Relaxed surfaces of Ga3Fe7 (R-3m)

Miller indices refer to the conventional cell with roughly a = 4.1 Å, c = 25.3 Å. A slab's termination, or an adsorbate's site, needn't be the most stable one. Unless it was free, the lattice is the bulk crystal's, which may come from another functional.

A (0001) slab (28 Fe and 12 Ga atoms, net moment 72.3 μB), relaxed in r2SCAN with the first 21 atoms held:
40
Lattice="4.1105 0 0 0 7.1196 0 0 0 30.9857" pbc="T T F"
Fe 0 0.029 6.125
Ga 2.055 5.747 6.513
Ga 0 2.487 6.72
Fe 2.055 1.077 7.415
Fe 0 4.867 7.486
Fe 2.055 3.558 8.259
Fe 0 0.028 8.474
Fe 0 2.405 9.207
Fe 2.055 5.915 9.157
Ga 2.055 1.187 10.031
Ga 0 4.746 10.031
Fe 0 0 10.817
Fe 2.055 3.56 10.817
Fe 0 2.373 11.713
Fe 2.055 5.933 11.713
Fe 2.055 1.187 12.604
Fe 0 4.746 12.604
Ga 0 0 13.268
Ga 2.055 3.56 13.268
Fe 0 2.373 14.243
Fe 2.055 5.933 14.243
Ga 2.055 1.192 15.162
Ga 0 4.734 15.28
Fe 0 0.001 15.871
Fe 2.055 3.542 15.893
Fe 0 2.368 16.778
Fe 2.055 5.902 16.77
Fe 2.055 1.145 17.562
Fe 0 4.727 17.766
Ga 0 0.004 18.449
Ga 2.055 3.475 18.441
Fe 0 2.363 19.345
Fe 2.055 5.841 19.254
Fe 2.055 1.122 19.943
Fe 0 4.703 20.282
Fe 0 0.095 21.046
Fe 2.055 3.386 20.99
Ga 2.055 5.776 21.748
Ga 0 2.538 21.994
Fe 2.055 1.115 22.305

A (0001) slab with CO2H added as an adsorbate (1 C, 56 Fe, 24 Ga, 1 H and 2 O atoms, net moment 142.9 μB), relaxed in r2SCAN with the first 42 atoms held:
84
Lattice="4.1105 7.1196 0 -4.1105 7.1196 0 0 0 30.9857" pbc="T T F"
Fe 0 0.029 6.125
Fe 0 7.148 6.125
Ga -2.055 5.747 6.513
Ga 2.055 5.747 6.513
Ga 0 2.487 6.72
Ga 0 9.607 6.72
Fe -2.055 8.196 7.415
Fe 2.055 8.196 7.415
Fe 0 4.867 7.486
Fe 0 11.986 7.486
Fe -2.055 10.677 8.259
Fe 2.055 10.677 8.259
Fe 0 0.028 8.474
Fe 0 7.147 8.474
Fe 0 2.405 9.207
Fe -2.055 5.915 9.157
Fe 2.055 5.915 9.157
Fe 0 9.525 9.207
Ga 0 4.746 10.031
Ga -2.055 8.306 10.031
Ga 2.055 8.306 10.031
Ga 0 11.866 10.031
Fe 0 0 10.817
Fe -2.055 3.56 10.817
Fe 2.055 3.56 10.817
Fe 0 7.12 10.817
Fe 0 2.373 11.713
Fe -2.055 5.933 11.713
Fe 2.055 5.933 11.713
Fe 0 9.493 11.713
Fe 0 4.746 12.604
Fe -2.055 8.306 12.604
Fe 2.055 8.306 12.604
Fe 0 11.866 12.604
Ga 0 0 13.268
Ga -2.055 3.56 13.268
Ga 2.055 3.56 13.268
Ga 0 7.12 13.268
Fe 0 2.373 14.243
Fe -2.055 5.933 14.243
Fe 2.055 5.933 14.243
Fe 0 9.493 14.243
Ga -2.053 8.308 15.167
Ga 2.054 8.316 15.203
Ga -0.004 4.742 15.273
Ga 0.01 11.862 15.27
Fe -2.051 3.552 15.91
Fe -4.104 7.128 15.866
Fe -0.003 7.129 15.874
Fe -2.048 10.668 15.852
Fe 0.009 2.376 16.786
Fe -2.05 5.922 16.771
Fe 2.059 5.927 16.752
Fe 0.011 9.495 16.781
Fe -2.036 8.284 17.574
Fe 2.069 8.299 17.628
Fe 0 4.753 17.743
Fe 0.012 11.862 17.743
Ga -4.082 7.141 18.434
Ga -2.057 10.628 18.378
Ga 0.016 7.156 18.455
Ga 2.074 10.639 18.478
Fe 2.087 5.89 19.201
Fe -2.035 5.899 19.252
Fe -0.003 9.541 19.347
Fe 0.029 2.369 19.357
Fe -2.004 8.267 19.968
Fe 2.031 8.293 20.029
Fe 0.016 4.777 20.207
Fe 0.051 11.92 20.24
Fe -1.957 10.575 20.907
Fe 0.019 0.202 21.007
Fe 2.043 10.583 21.033
Fe 0.01 7.208 21.054
Ga 2.07 5.873 21.641
Ga -2.039 5.891 21.732
Ga 0.067 2.82 21.915
Ga 0.024 9.547 21.971
Fe -2.234 8.34 22.372
Fe 2.261 8.304 22.45
C -3.475 7.97 23.907
O 3.483 7.945 24.007
O -2.819 7.745 25.055
H -3.485 7.606 25.754

A (0001) slab with CO2H added as an adsorbate (1 C, 56 Fe, 24 Ga, 1 H and 2 O atoms, net moment 143.8 μB), relaxed in r2SCAN with the first 42 atoms held:
84
Lattice="4.1105 7.1196 0 -4.1105 7.1196 0 0 0 30.9857" pbc="T T F"
Fe 0 0.029 6.125
Fe 0 7.148 6.125
Ga -2.055 5.747 6.513
Ga 2.055 5.747 6.513
Ga 0 2.487 6.72
Ga 0 9.607 6.72
Fe -2.055 8.196 7.415
Fe 2.055 8.196 7.415
Fe 0 4.867 7.486
Fe 0 11.986 7.486
Fe -2.055 10.677 8.259
Fe 2.055 10.677 8.259
Fe 0 0.028 8.474
Fe 0 7.147 8.474
Fe 0 2.405 9.207
Fe -2.055 5.915 9.157
Fe 2.055 5.915 9.157
Fe 0 9.525 9.207
Ga 0 4.746 10.031
Ga -2.055 8.306 10.031
Ga 2.055 8.306 10.031
Ga 0 11.866 10.031
Fe 0 0 10.817
Fe -2.055 3.56 10.817
Fe 2.055 3.56 10.817
Fe 0 7.12 10.817
Fe 0 2.373 11.713
Fe -2.055 5.933 11.713
Fe 2.055 5.933 11.713
Fe 0 9.493 11.713
Fe 0 4.746 12.604
Fe -2.055 8.306 12.604
Fe 2.055 8.306 12.604
Fe 0 11.866 12.604
Ga 0 0 13.268
Ga -2.055 3.56 13.268
Ga 2.055 3.56 13.268
Ga 0 7.12 13.268
Fe 0 2.373 14.243
Fe -2.055 5.933 14.243
Fe 2.055 5.933 14.243
Fe 0 9.493 14.243
Ga -2.05 8.309 15.208
Ga 2.05 8.309 15.208
Ga 0 4.745 15.284
Ga 0 11.86 15.256
Fe 0 7.122 15.894
Fe -2.05 10.671 15.886
Fe 2.05 10.671 15.886
Fe 0 14.237 15.863
Fe 0 2.364 16.764
Fe -2.059 5.921 16.768
Fe 2.059 5.921 16.768
Fe 0 9.481 16.79
Fe -2.058 8.28 17.638
Fe 2.058 8.28 17.638
Fe 0 11.844 17.718
Fe 0 4.742 17.767
Ga -2.045 10.623 18.44
Ga 2.045 10.623 18.44
Ga 0 14.214 18.44
Ga 0 7.138 18.479
Fe -2.047 5.863 19.238
Fe 2.047 5.863 19.238
Fe 0 2.344 19.257
Fe 0 9.494 19.37
Fe -2.049 8.24 20.044
Fe 2.049 8.24 20.044
Fe 0 11.855 20.213
Fe 0 4.691 20.253
Fe 0 0.062 21.032
Fe -1.986 10.522 20.992
Fe 1.986 10.522 20.992
Fe 0 7.14 21.083
Ga -2.062 5.791 21.702
Ga 2.062 5.791 21.702
Ga 0 2.572 21.774
Ga 0 9.483 21.997
Fe -2.207 8.222 22.489
Fe 2.207 8.222 22.489
O -2.978 8.041 24.282
O 2.978 8.041 24.282
C 0 0.869 24.826
H 0 0.762 25.921

A (0001) slab (56 Fe and 24 Ga atoms, net moment 143.5 μB), relaxed in r2SCAN with the first 42 atoms held:
80
Lattice="4.1105 7.1196 0 -4.1105 7.1196 0 0 0 30.9857" pbc="T T F"
Fe 0 0.029 6.125
Fe 0 7.148 6.125
Ga -2.055 5.747 6.513
Ga 2.055 5.747 6.513
Ga 0 2.487 6.72
Ga 0 9.607 6.72
Fe -2.055 8.196 7.415
Fe 2.055 8.196 7.415
Fe 0 4.867 7.486
Fe 0 11.986 7.486
Fe -2.055 10.677 8.259
Fe 2.055 10.677 8.259
Fe 0 0.028 8.474
Fe 0 7.147 8.474
Fe 0 2.405 9.207
Fe -2.055 5.915 9.157
Fe 2.055 5.915 9.157
Fe 0 9.525 9.207
Ga 0 4.746 10.031
Ga -2.055 8.306 10.031
Ga 2.055 8.306 10.031
Ga 0 11.866 10.031
Fe 0 0 10.817
Fe -2.055 3.56 10.817
Fe 2.055 3.56 10.817
Fe 0 7.12 10.817
Fe 0 2.373 11.713
Fe -2.055 5.933 11.713
Fe 2.055 5.933 11.713
Fe 0 9.493 11.713
Fe 0 4.746 12.604
Fe -2.055 8.306 12.604
Fe 2.055 8.306 12.604
Fe 0 11.866 12.604
Ga 0 0 13.268
Ga -2.055 3.56 13.268
Ga 2.055 3.56 13.268
Ga 0 7.12 13.268
Fe 0 2.373 14.243
Fe -2.055 5.933 14.243
Fe 2.055 5.933 14.243
Fe 0 9.493 14.243
Ga -2.056 8.314 15.16
Ga 2.056 8.314 15.16
Ga 0 4.733 15.284
Ga 0 11.852 15.279
Fe 0 0 15.867
Fe 0 7.122 15.871
Fe -2.055 10.66 15.891
Fe 2.055 10.66 15.891
Fe 0 2.369 16.773
Fe -2.057 5.903 16.766
Fe 2.057 5.903 16.766
Fe 0 9.488 16.777
Fe -2.055 8.266 17.556
Fe 2.055 8.266 17.556
Fe 0 4.732 17.771
Fe 0 11.842 17.76
Ga 0 0.002 18.443
Ga 0 7.13 18.448
Ga -2.056 10.596 18.439
Ga 2.056 10.596 18.439
Fe -2.052 5.844 19.25
Fe 2.052 5.844 19.25
Fe 0 2.359 19.341
Fe 0 9.488 19.353
Fe -2.055 8.245 19.939
Fe 2.055 8.245 19.939
Fe 0 4.699 20.284
Fe 0 11.834 20.269
Fe 0 0.101 21.037
Fe 0 7.222 21.047
Fe -2.054 10.512 20.986
Fe 2.054 10.512 20.986
Ga -2.059 5.784 21.74
Ga 2.059 5.784 21.74
Ga 0 2.541 21.99
Ga 0 9.668 21.999
Fe -2.052 8.24 22.3
Fe 2.052 8.24 22.3
